Relaxed structures: Pnma SrHfO3(010) on Cmce LaOS(201)

3 cells of SrHfO3(010) on 2 of LaOS(201), with [100] along [010]; the film is strained by +2.6% and +2.6% in the plane and −1.2% along its normal. The learned potential PET-MAD placed the film on the substrate, for up to three pairs of terminations. DFT then relaxed up to 6 Å on each side of the interface, with the rest of the substrate held and the rest of the film rigid, and the same atoms of each slab alone.

The interface (30 Hf, 36 La, 126 O, 36 S and 30 Sr atoms), relaxed in r2SCAN+rVV10:
258
Lattice="5.9275 0 0 0 17.7275 0 0 0 53.76" pbc="T T F"
S 4.667 0.843 7.142
S 1.704 9.707 7.142
O 1.775 4.88 7.238
O 4.739 13.743 7.238
La 0.291 3.347 7.639
La 3.255 12.211 7.639
S 0.141 0.544 8.666
S 3.104 9.408 8.666
La 2.875 5.381 9.024
La 5.839 14.245 9.024
O 4.566 3.624 9.261
O 1.602 12.488 9.261
O 1.632 3.463 9.526
O 4.596 12.326 9.526
La 3.195 1.593 9.691
La 0.231 10.457 9.691
S 0.786 7.49 9.903
S 3.75 16.353 9.903
S 5.17 6.521 10.976
S 2.207 15.385 10.976
La 0.094 3.405 11.303
La 3.058 12.268 11.303
O 1.579 1.47 11.533
O 4.543 10.333 11.533
O 4.525 1.612 11.622
O 1.561 10.475 11.622
La 2.972 8.54 11.889
La 0.008 17.403 11.889
S 2.227 5.52 12.105
S 5.191 14.384 12.105
S 3.703 4.492 13.215
S 0.739 13.356 13.215
La 2.964 1.43 13.449
La 0 10.293 13.449
O 1.45 8.43 13.766
O 4.413 8.43 13.766
O 1.45 17.293 13.766
O 4.413 17.293 13.766
La 0 6.566 14.082
La 2.964 15.429 14.082
S 0.739 3.503 14.316
S 3.703 12.367 14.316
S 5.188 2.513 15.418
S 2.224 11.377 15.418
La 2.964 8.315 15.653
La 0 17.178 15.653
O 1.514 6.451 15.969
O 4.478 6.451 15.969
O 1.514 15.315 15.969
O 4.478 15.315 15.969
La 2.964 4.587 16.285
La 0 13.451 16.285
S 2.224 1.524 16.519
S 5.188 10.388 16.519
S 3.703 0.535 17.621
S 0.739 9.399 17.621
La 0 6.336 17.856
La 2.964 15.2 17.856
O 1.45 4.472 18.172
O 4.413 4.472 18.172
O 1.45 13.336 18.172
O 4.413 13.336 18.172
La 0 2.608 18.488
La 2.964 11.472 18.488
S 3.703 8.409 18.722
S 0.739 17.273 18.722
S 2.224 7.42 19.825
S 5.188 16.284 19.825
La 2.964 4.357 20.059
La 0 13.221 20.059
O 1.514 2.494 20.375
O 4.478 2.494 20.375
O 1.514 11.357 20.375
O 4.478 11.357 20.375
La 2.964 0.629 20.691
La 0 9.493 20.691
S 5.188 6.431 20.926
S 2.224 15.295 20.926
S 0.724 5.468 22.078
S 3.688 14.338 22.089
La 0.013 2.381 22.272
La 2.971 11.259 22.266
O 1.473 0.49 22.571
O 4.449 0.466 22.569
O 1.464 9.329 22.576
O 4.416 9.361 22.558
La 2.971 7.501 22.919
La 0.032 16.343 22.935
S 3.68 4.519 23.07
S 0.74 13.398 23.05
S 5.216 12.356 24.145
S 2.236 3.494 24.2
La 3.031 0.415 24.395
La 0.034 9.312 24.41
O 4.539 7.424 24.706
O 1.638 16.224 24.749
O 4.503 16.264 25.017
La 5.776 5.483 25.07
O 1.472 7.403 25.065
La 2.855 14.284 25.137
S 2.03 11.367 25.227
S 4.998 2.481 25.275
S 0.749 1.467 25.981
S 3.744 10.502 26.011
O 4.087 5.432 26.648
O 1.026 14.072 26.58
La 3.18 7.618 26.712
La 0.235 16.323 26.7
O 4.721 15.026 28.129
O 4.804 8.979 28.22
O 1.939 9.183 28.308
Hf 0.598 1.889 28.541
O 1.991 3.373 28.481
Hf 3.585 4.679 28.46
Hf 0.528 13.539 28.461
O 5.113 0.138 28.606
O 2.018 6.384 28.571
Hf 3.432 10.677 28.579
O 2.114 0.395 28.719
O 4.971 3.221 28.679
O 1.783 15.372 28.677
Hf 3.442 16.556 28.739
Hf 0.43 7.782 28.752
O 4.976 12.085 28.807
O 2.023 12.169 28.894
O 5.018 6.268 29.065
Sr 3.474 1.933 30.45
Sr 0.632 4.706 30.405
O 0.673 2.042 30.548
O 3.364 4.554 30.55
O 3.582 10.225 30.532
Sr 3.544 13.595 30.477
O 0.349 13.996 30.512
Sr 3.407 7.63 30.569
O 0.576 8.261 30.603
Sr 0.449 10.809 30.553
O 3.737 16.203 30.596
Sr 0.475 16.599 30.567
O 1.901 12.058 32.24
O 1.867 0.163 32.316
O 4.817 0.52 32.312
O 1.859 6.165 32.287
O 4.814 6.449 32.344
O 4.855 12.275 32.297
Hf 3.53 4.805 32.548
Hf 0.554 13.654 32.538
Hf 0.572 1.811 32.568
Hf 0.54 7.734 32.613
Hf 3.513 10.683 32.575
Hf 3.528 16.63 32.611
O 2.16 3.167 32.844
O 5.128 3.452 32.763
O 2.154 14.997 32.774
O 2.139 9.1 32.88
O 5.104 9.359 32.898
O 5.124 15.268 32.907
O 0.459 1.409 34.577
Sr 3.647 1.849 34.576
Sr 0.685 4.766 34.577
O 3.388 5.213 34.577
O 0.459 7.319 34.577
Sr 3.647 7.758 34.576
Sr 0.685 10.675 34.577
O 3.388 11.122 34.577
O 0.459 13.228 34.577
Sr 3.647 13.667 34.576
Sr 0.685 16.585 34.577
O 3.388 17.031 34.577
O 2.184 3.145 36.31
O 5.142 3.465 36.292
O 2.184 9.054 36.31
O 5.142 9.374 36.292
O 2.184 14.963 36.31
O 5.142 15.283 36.292
Hf 0.538 1.829 36.589
Hf 3.504 4.783 36.589
Hf 0.538 7.738 36.589
Hf 3.504 10.692 36.589
Hf 0.538 13.647 36.589
Hf 3.504 16.602 36.589
O 1.863 0.194 36.884
O 4.821 0.513 36.864
O 1.863 6.103 36.884
O 4.821 6.422 36.864
O 1.863 12.012 36.884
O 4.821 12.331 36.864
Sr 3.358 1.809 38.6
O 0.614 2.247 38.6
O 3.618 4.355 38.6
Sr 0.392 4.8 38.601
Sr 3.358 7.718 38.6
O 0.614 8.156 38.6
O 3.618 10.264 38.6
Sr 0.392 10.709 38.601
Sr 3.358 13.627 38.6
O 0.614 14.066 38.6
O 3.618 16.173 38.6
Sr 0.392 16.618 38.601
O 1.863 0.194 40.316
O 4.82 0.514 40.334
O 1.863 6.103 40.316
O 4.82 6.423 40.334
O 1.863 12.012 40.316
O 4.82 12.332 40.334
Hf 0.539 1.828 40.611
Hf 3.502 4.784 40.612
Hf 0.539 7.737 40.611
Hf 3.502 10.694 40.612
Hf 0.539 13.646 40.611
Hf 3.502 16.603 40.612
O 2.185 3.144 40.888
O 5.142 3.464 40.907
O 2.185 9.053 40.888
O 5.142 9.373 40.907
O 2.185 14.962 40.888
O 5.142 15.282 40.907
O 0.446 1.401 42.614
Sr 3.652 1.844 42.589
Sr 0.689 4.763 42.595
O 3.395 5.207 42.614
O 0.446 7.31 42.614
Sr 3.652 7.754 42.589
Sr 0.689 10.672 42.595
O 3.395 11.116 42.614
O 0.446 13.219 42.614
Sr 3.652 13.663 42.589
Sr 0.689 16.582 42.595
O 3.395 17.026 42.614
O 2.222 3.11 44.359
O 5.187 3.5 44.358
O 2.222 9.019 44.359
O 5.187 9.409 44.358
O 2.222 14.928 44.359
O 5.187 15.318 44.358
Hf 0.496 1.806 44.671
Hf 3.46 4.802 44.672
Hf 0.496 7.715 44.671
Hf 3.46 10.711 44.672
Hf 0.496 13.624 44.671
Hf 3.46 16.62 44.672
O 1.8 0.137 44.927
O 4.763 0.564 44.918
O 1.8 6.046 44.927
O 4.763 6.473 44.918
O 1.8 11.955 44.927
O 4.763 12.382 44.918
Sr 3.239 1.977 46.435
Sr 0.276 4.628 46.44
Sr 3.239 7.886 46.435
Sr 0.276 10.537 46.44
Sr 3.239 13.795 46.435
Sr 0.276 16.447 46.44
O 0.734 2.249 46.624
O 3.701 4.357 46.624
O 0.734 8.159 46.624
O 3.701 10.266 46.624
O 0.734 14.068 46.624
O 3.701 16.175 46.624

The strained slab of Pnma SrHfO3(010) alone (30 Hf, 90 O and 30 Sr atoms), relaxed in r2SCAN+rVV10:
150
Lattice="5.9275 0 0 0 17.7275 0 0 0 32" pbc="T T F"
O 2.013 3.325 6.915
O 4.977 3.32 6.889
O 2.013 9.234 6.915
O 4.977 9.229 6.889
O 2.013 15.143 6.915
O 4.977 15.139 6.889
Hf 0.529 1.903 7.12
Hf 3.498 4.739 7.12
Hf 0.529 7.812 7.12
Hf 3.498 10.648 7.12
Hf 0.529 13.721 7.12
Hf 3.498 16.558 7.12
O 2.014 0.366 7.289
O 4.978 0.368 7.283
O 2.014 6.276 7.289
O 4.978 6.278 7.283
O 2.014 12.185 7.289
O 4.978 12.187 7.283
Sr 3.484 1.803 8.882
Sr 0.518 4.838 8.878
Sr 3.484 7.712 8.882
Sr 0.518 10.747 8.878
Sr 3.484 13.621 8.882
Sr 0.518 16.656 8.878
O 0.53 2.226 9.027
O 3.528 4.419 9.027
O 0.53 8.135 9.027
O 3.528 10.328 9.027
O 0.53 14.044 9.027
O 3.528 16.237 9.027
O 1.889 0.245 10.741
O 1.889 6.155 10.741
O 1.889 12.064 10.741
O 4.851 0.491 10.763
O 4.851 6.4 10.763
O 4.851 12.309 10.763
Hf 0.561 1.833 11.059
Hf 3.524 4.809 11.06
Hf 0.561 7.742 11.059
Hf 3.524 10.718 11.06
Hf 0.561 13.651 11.059
Hf 3.524 16.627 11.06
O 2.129 3.205 11.332
O 5.092 3.438 11.349
O 2.129 9.114 11.332
O 5.092 9.347 11.349
O 2.129 15.023 11.332
O 5.092 15.257 11.349
O 0.454 1.421 13.048
Sr 3.642 1.86 13.047
Sr 0.68 4.777 13.048
O 3.383 5.224 13.048
O 0.454 7.33 13.048
Sr 3.642 7.769 13.047
Sr 0.68 10.687 13.048
O 3.383 11.133 13.048
O 0.454 13.239 13.048
Sr 3.642 13.678 13.047
Sr 0.68 16.596 13.048
O 3.383 17.042 13.048
O 2.179 3.156 14.781
O 5.137 3.476 14.763
O 2.179 9.065 14.781
O 5.137 9.385 14.763
O 2.179 14.974 14.781
O 5.137 15.294 14.763
Hf 0.533 1.84 15.059
Hf 3.498 4.794 15.06
Hf 0.533 7.749 15.059
Hf 3.498 10.704 15.06
Hf 0.533 13.658 15.059
Hf 3.498 16.613 15.06
O 4.816 0.524 15.335
O 4.816 6.433 15.335
O 4.816 12.342 15.335
O 1.859 0.205 15.355
O 1.859 6.114 15.355
O 1.859 12.023 15.355
Sr 3.353 1.82 17.07
O 0.609 2.259 17.071
O 3.613 4.366 17.071
Sr 0.387 4.811 17.071
Sr 3.353 7.729 17.07
O 0.609 8.168 17.071
O 3.613 10.275 17.071
Sr 0.387 10.72 17.071
Sr 3.353 13.638 17.07
O 0.609 14.077 17.071
O 3.613 16.184 17.071
Sr 0.387 16.63 17.071
O 1.858 0.205 18.786
O 4.815 0.525 18.805
O 1.858 6.114 18.786
O 4.815 6.434 18.805
O 1.858 12.024 18.786
O 4.815 12.344 18.805
Hf 0.534 1.839 19.082
Hf 3.498 4.796 19.083
Hf 0.534 7.749 19.082
Hf 3.498 10.705 19.083
Hf 0.534 13.658 19.082
Hf 3.498 16.614 19.083
O 2.18 3.155 19.359
O 5.137 3.475 19.378
O 2.18 9.064 19.359
O 5.137 9.384 19.378
O 2.18 14.973 19.359
O 5.137 15.294 19.378
O 0.441 1.412 21.085
Sr 3.647 1.856 21.059
Sr 0.684 4.775 21.066
O 3.39 5.218 21.085
O 0.441 7.321 21.085
Sr 3.647 7.765 21.059
Sr 0.684 10.684 21.066
O 3.39 11.128 21.085
O 0.441 13.23 21.085
Sr 3.647 13.674 21.059
Sr 0.684 16.593 21.066
O 3.39 17.037 21.085
O 2.217 3.121 22.83
O 5.182 3.511 22.829
O 2.217 9.03 22.83
O 5.182 9.42 22.829
O 2.217 14.94 22.83
O 5.182 15.329 22.829
Hf 0.491 1.817 23.142
Hf 3.455 4.813 23.143
Hf 0.491 7.726 23.142
Hf 3.455 10.722 23.143
Hf 0.491 13.635 23.142
Hf 3.455 16.631 23.143
O 1.795 0.148 23.398
O 4.758 0.575 23.389
O 1.795 6.057 23.398
O 4.758 6.484 23.389
O 1.795 11.966 23.398
O 4.758 12.393 23.389
Sr 3.233 1.988 24.905
Sr 0.271 4.639 24.911
Sr 3.233 7.897 24.905
Sr 0.271 10.549 24.911
Sr 3.233 13.807 24.905
Sr 0.271 16.458 24.911
O 0.729 2.26 25.095
O 3.696 4.368 25.095
O 0.729 8.17 25.095
O 3.696 10.277 25.095
O 0.729 14.079 25.095
O 3.696 16.186 25.095

The interface (30 Hf, 36 La, 126 O, 36 S and 30 Sr atoms), relaxed in r2SCAN+rVV10:
258
Lattice="5.9275 0 0 0 17.7275 0 0 0 53.76" pbc="T T F"
S 4.667 0.843 6.913
S 1.704 9.707 6.913
O 1.775 4.88 7.009
O 4.739 13.743 7.009
La 0.291 3.347 7.41
La 3.255 12.211 7.41
S 0.141 0.544 8.437
S 3.104 9.408 8.437
La 2.875 5.381 8.794
La 5.839 14.245 8.794
O 4.566 3.624 9.032
O 1.602 12.488 9.032
O 1.632 3.463 9.297
O 4.596 12.326 9.297
La 3.195 1.593 9.462
La 0.231 10.457 9.462
S 0.786 7.49 9.674
S 3.75 16.353 9.674
S 5.17 6.521 10.747
S 2.207 15.385 10.747
La 0.094 3.405 11.074
La 3.058 12.268 11.074
O 1.579 1.47 11.304
O 4.543 10.333 11.304
O 4.525 1.612 11.393
O 1.561 10.475 11.393
La 2.972 8.54 11.66
La 0.008 17.403 11.66
S 2.227 5.52 11.876
S 5.191 14.384 11.876
S 3.703 4.492 12.986
S 0.739 13.356 12.986
La 2.964 1.43 13.22
La 0 10.293 13.22
O 1.45 8.43 13.536
O 4.413 8.43 13.536
O 1.45 17.293 13.536
O 4.413 17.293 13.536
La 0 6.566 13.852
La 2.964 15.429 13.852
S 0.739 3.503 14.087
S 3.703 12.367 14.087
S 5.188 2.513 15.189
S 2.224 11.377 15.189
La 2.964 8.315 15.423
La 0 17.178 15.423
O 1.514 6.451 15.74
O 4.478 6.451 15.74
O 1.514 15.315 15.74
O 4.478 15.315 15.74
La 2.964 4.587 16.056
La 0 13.451 16.056
S 2.224 1.524 16.29
S 5.188 10.388 16.29
S 3.703 0.535 17.392
S 0.739 9.399 17.392
La 0 6.336 17.627
La 2.964 15.2 17.627
O 1.45 4.472 17.943
O 4.413 4.472 17.943
O 1.45 13.336 17.943
O 4.413 13.336 17.943
La 0 2.608 18.259
La 2.964 11.472 18.259
S 3.703 8.409 18.493
S 0.739 17.273 18.493
S 2.224 7.42 19.595
S 5.188 16.284 19.595
La 2.964 4.357 19.83
La 0 13.221 19.83
O 1.514 2.494 20.146
O 4.478 2.494 20.146
O 1.514 11.357 20.146
O 4.478 11.357 20.146
La 2.964 0.629 20.462
La 0 9.493 20.462
S 5.188 6.431 20.697
S 2.224 15.295 20.697
S 0.725 5.41 21.803
S 3.688 14.281 21.814
La 0.03 2.375 22.048
La 2.99 11.227 22.052
O 1.451 0.525 22.287
O 4.407 9.372 22.272
O 4.393 0.527 22.381
O 1.416 9.391 22.382
La 5.863 16.374 22.638
La 2.885 7.502 22.653
S 3.689 4.37 22.955
S 0.717 13.248 22.982
La 2.901 0.439 24.21
S 2.196 3.479 24.152
La 5.833 9.254 24.206
S 5.147 12.341 24.165
O 4.437 7.384 24.332
O 1.495 16.298 24.337
O 1.407 7.23 24.662
O 4.374 16.148 24.661
La 5.772 5.499 24.859
La 2.802 14.411 24.87
S 2.792 10.33 25.245
S 5.751 1.649 25.341
La 3.058 7.47 26.39
La 0.116 16.43 26.359
O 4.823 6.161 26.72
S 4.386 10.106 26.685
S 1.459 1.275 26.757
O 1.837 15.006 26.757
O 2.379 6.673 28.525
O 5.418 16.276 28.583
O 2.967 0.698 28.706
O 0.038 4.204 28.709
O 0.084 10.338 28.732
O 2.978 12.574 28.731
Sr 2.458 4.015 28.78
Sr 5.471 12.701 28.771
Sr 5.366 1.205 28.886
Sr 5.754 6.734 28.886
Sr 2.505 10.213 28.921
Sr 2.738 15.905 28.871
O 4.047 8.583 30.265
O 1.037 14.226 30.317
O 3.969 2.756 30.428
O 1.029 2.321 30.513
O 1.084 8.304 30.546
O 4.032 14.559 30.521
Hf 2.709 7.017 30.626
Hf 2.676 1.056 30.666
Hf 5.652 4 30.656
Hf 5.655 9.907 30.655
Hf 2.684 12.946 30.657
Hf 5.669 15.847 30.657
O 4.341 5.668 30.783
O 1.382 5.359 30.939
O 4.332 11.529 30.949
O 1.413 17.114 30.862
O 1.375 11.303 31.008
O 4.378 17.503 31.008
Sr 5.81 1.069 32.737
O 2.64 1.476 32.704
O 5.561 3.626 32.703
Sr 2.84 4.032 32.694
Sr 5.815 6.965 32.709
O 2.715 7.367 32.658
O 5.531 9.495 32.703
Sr 2.855 9.972 32.717
Sr 5.818 12.869 32.695
O 2.615 13.345 32.711
O 5.626 15.449 32.677
Sr 2.879 15.87 32.726
O 1.391 5.347 34.402
O 4.36 5.666 34.42
O 1.391 11.256 34.402
O 4.36 11.576 34.42
O 1.391 17.165 34.402
O 4.36 17.485 34.42
Hf 2.714 1.073 34.698
Hf 5.679 4.028 34.699
Hf 2.714 6.983 34.698
Hf 5.679 9.937 34.699
Hf 2.714 12.892 34.698
Hf 5.679 15.846 34.699
O 1.07 2.389 34.974
O 4.039 2.708 34.994
O 1.07 8.298 34.974
O 4.039 8.617 34.994
O 1.07 14.207 34.974
O 4.039 14.527 34.994
O 2.79 0.655 36.709
Sr 5.534 1.093 36.709
Sr 2.568 4.011 36.71
O 5.793 4.457 36.71
O 2.79 6.564 36.709
Sr 5.534 7.002 36.709
Sr 2.568 9.92 36.71
O 5.793 10.366 36.71
O 2.79 12.473 36.709
Sr 5.534 12.912 36.709
Sr 2.568 15.83 36.71
O 5.793 16.275 36.71
O 1.068 2.388 38.443
O 4.039 2.708 38.425
O 1.068 8.297 38.443
O 4.039 8.617 38.425
O 1.068 14.207 38.443
O 4.039 14.526 38.425
Hf 2.715 1.074 38.721
Hf 5.678 4.027 38.721
Hf 2.715 6.983 38.721
Hf 5.678 9.936 38.721
Hf 2.715 12.892 38.721
Hf 5.678 15.845 38.721
O 1.39 5.347 39.017
O 4.361 5.668 38.998
O 1.39 11.256 39.017
O 4.361 11.577 38.998
O 1.39 17.166 39.017
O 4.361 17.486 38.998
Sr 5.823 1.053 40.732
O 2.635 1.493 40.732
O 5.564 3.599 40.733
Sr 2.861 4.045 40.732
Sr 5.823 6.963 40.732
O 2.635 7.402 40.732
O 5.564 9.508 40.733
Sr 2.861 9.954 40.732
Sr 5.823 12.872 40.732
O 2.635 13.311 40.732
O 5.564 15.417 40.733
Sr 2.861 15.863 40.732
O 1.391 5.347 42.447
O 1.391 11.256 42.447
O 1.391 17.165 42.447
O 4.36 5.666 42.466
O 4.36 11.576 42.466
O 4.36 17.485 42.466
Hf 2.751 1.088 42.723
Hf 5.715 4.013 42.722
Hf 2.751 6.997 42.723
Hf 5.715 9.922 42.722
Hf 2.751 12.906 42.723
Hf 5.715 15.831 42.722
O 1.069 2.384 43.008
O 4.034 2.714 43.032
O 1.069 8.293 43.008
O 4.034 8.623 43.032
O 1.069 14.203 43.008
O 4.034 14.532 43.032
O 2.724 0.706 44.754
O 5.727 4.386 44.755
O 2.724 6.615 44.754
O 5.727 10.296 44.755
O 2.724 12.524 44.754
O 5.727 16.205 44.755
Sr 5.667 1.106 44.905
Sr 2.699 4 44.915
Sr 5.667 7.015 44.905
Sr 2.699 9.909 44.915
Sr 5.667 12.924 44.905
Sr 2.699 15.818 44.915
O 1.239 2.542 46.513
O 4.203 2.55 46.506
O 1.239 8.451 46.513
O 4.203 8.459 46.506
O 1.239 14.361 46.513
O 4.203 14.368 46.506
Hf 2.715 1.017 46.665
Hf 5.683 4.083 46.666
Hf 2.715 6.926 46.665
Hf 5.683 9.992 46.666
Hf 2.715 12.836 46.665
Hf 5.683 15.901 46.666
O 4.204 5.5 46.85
O 4.204 11.409 46.85
O 4.204 17.318 46.85
O 1.243 5.501 46.876
O 1.243 11.41 46.876
O 1.243 17.319 46.876

The strained slab of Pnma SrHfO3(010) alone (30 Hf, 90 O and 30 Sr atoms), relaxed in r2SCAN+rVV10:
150
Lattice="5.9275 0 0 0 17.7275 0 0 0 32" pbc="T T F"
O 2.902 0.651 6.906
O 5.867 4.45 6.906
O 2.902 6.56 6.906
O 5.868 10.36 6.907
O 2.902 12.469 6.907
O 5.868 16.268 6.907
Sr 5.409 0.925 7.098
Sr 2.446 4.177 7.097
Sr 5.41 6.835 7.098
Sr 2.447 10.085 7.097
Sr 5.409 12.744 7.098
Sr 2.447 15.995 7.098
O 0.999 2.331 8.614
O 3.963 2.769 8.606
O 0.999 8.24 8.614
O 3.963 8.678 8.607
O 0.999 14.149 8.614
O 3.964 14.587 8.607
Hf 2.664 1.092 8.86
Hf 5.627 4.009 8.86
Hf 2.664 7.001 8.86
Hf 5.627 9.918 8.86
Hf 2.664 12.91 8.86
Hf 5.627 15.827 8.86
O 1.433 5.308 9.171
O 4.396 5.702 9.169
O 1.433 11.217 9.171
O 4.396 11.611 9.169
O 1.433 17.126 9.171
O 4.396 17.52 9.17
Sr 5.823 1.054 10.946
O 2.63 1.497 10.91
O 5.576 3.605 10.911
Sr 2.861 4.048 10.943
Sr 5.824 6.962 10.946
O 2.629 7.406 10.91
O 5.576 9.513 10.911
Sr 2.862 9.957 10.943
Sr 5.822 12.872 10.947
O 2.631 13.316 10.91
O 5.576 15.423 10.911
Sr 2.861 15.866 10.943
O 1.387 5.345 12.621
O 4.356 5.665 12.639
O 1.387 11.254 12.621
O 4.356 11.574 12.639
O 1.387 17.163 12.621
O 4.356 17.483 12.639
Hf 2.711 1.072 12.918
Hf 5.676 4.027 12.918
Hf 2.711 6.981 12.918
Hf 5.676 9.936 12.918
Hf 2.711 12.89 12.918
Hf 5.676 15.845 12.918
O 1.066 2.388 13.193
O 4.036 2.707 13.213
O 1.066 8.297 13.193
O 4.036 8.616 13.213
O 1.066 14.206 13.193
O 4.036 14.525 13.213
O 2.787 0.653 14.929
Sr 5.53 1.092 14.929
Sr 2.564 4.01 14.93
O 5.79 4.455 14.929
O 2.787 6.562 14.929
Sr 5.53 7.001 14.929
Sr 2.564 9.919 14.93
O 5.79 10.364 14.929
O 2.787 12.472 14.929
Sr 5.53 12.91 14.929
Sr 2.564 15.828 14.93
O 5.79 16.273 14.929
O 4.035 2.706 16.644
O 4.035 8.616 16.644
O 4.035 14.525 16.644
O 1.065 2.387 16.663
O 1.065 8.296 16.663
O 1.065 14.205 16.663
Hf 2.712 1.072 16.94
Hf 5.675 4.025 16.941
Hf 2.712 6.982 16.94
Hf 5.675 9.934 16.941
Hf 2.712 12.891 16.94
Hf 5.675 15.844 16.941
O 1.387 5.346 17.236
O 4.357 5.666 17.217
O 1.387 11.255 17.236
O 4.357 11.575 17.217
O 1.387 17.164 17.236
O 4.357 17.485 17.217
Sr 5.819 1.052 18.951
O 2.632 1.491 18.952
O 5.56 3.597 18.952
Sr 2.857 4.043 18.952
Sr 5.819 6.961 18.951
O 2.632 7.4 18.952
O 5.56 9.506 18.952
Sr 2.857 9.953 18.952
Sr 5.819 12.87 18.951
O 2.632 13.309 18.952
O 5.56 15.416 18.952
Sr 2.857 15.862 18.952
O 1.387 5.345 20.667
O 4.356 5.665 20.685
O 1.387 11.254 20.667
O 4.356 11.574 20.685
O 1.387 17.163 20.667
O 4.356 17.483 20.685
Hf 2.748 1.087 20.943
Hf 5.711 4.011 20.941
Hf 2.748 6.996 20.943
Hf 5.711 9.92 20.941
Hf 2.748 12.905 20.943
Hf 5.711 15.829 20.941
O 1.066 2.383 21.227
O 1.066 8.292 21.227
O 1.066 14.201 21.227
O 4.031 2.712 21.251
O 4.031 8.621 21.251
O 4.031 14.531 21.251
O 2.72 0.704 22.974
O 5.723 4.385 22.974
O 2.72 6.614 22.974
O 5.723 10.294 22.974
O 2.72 12.523 22.974
O 5.723 16.203 22.974
Sr 5.663 1.104 23.124
Sr 2.696 3.998 23.135
Sr 5.663 7.013 23.124
Sr 2.696 9.908 23.135
Sr 5.663 12.923 23.124
Sr 2.696 15.817 23.135
O 1.235 2.541 24.733
O 4.2 2.548 24.725
O 1.235 8.45 24.733
O 4.2 8.457 24.725
O 1.235 14.359 24.733
O 4.2 14.367 24.725
Hf 2.711 1.016 24.884
Hf 5.68 4.081 24.886
Hf 2.711 6.925 24.884
Hf 5.68 9.991 24.886
Hf 2.711 12.834 24.884
Hf 5.68 15.9 24.886
O 1.24 5.499 25.096
O 4.201 5.498 25.069
O 1.24 11.408 25.096
O 4.201 11.407 25.069
O 1.24 17.317 25.096
O 4.201 17.317 25.069
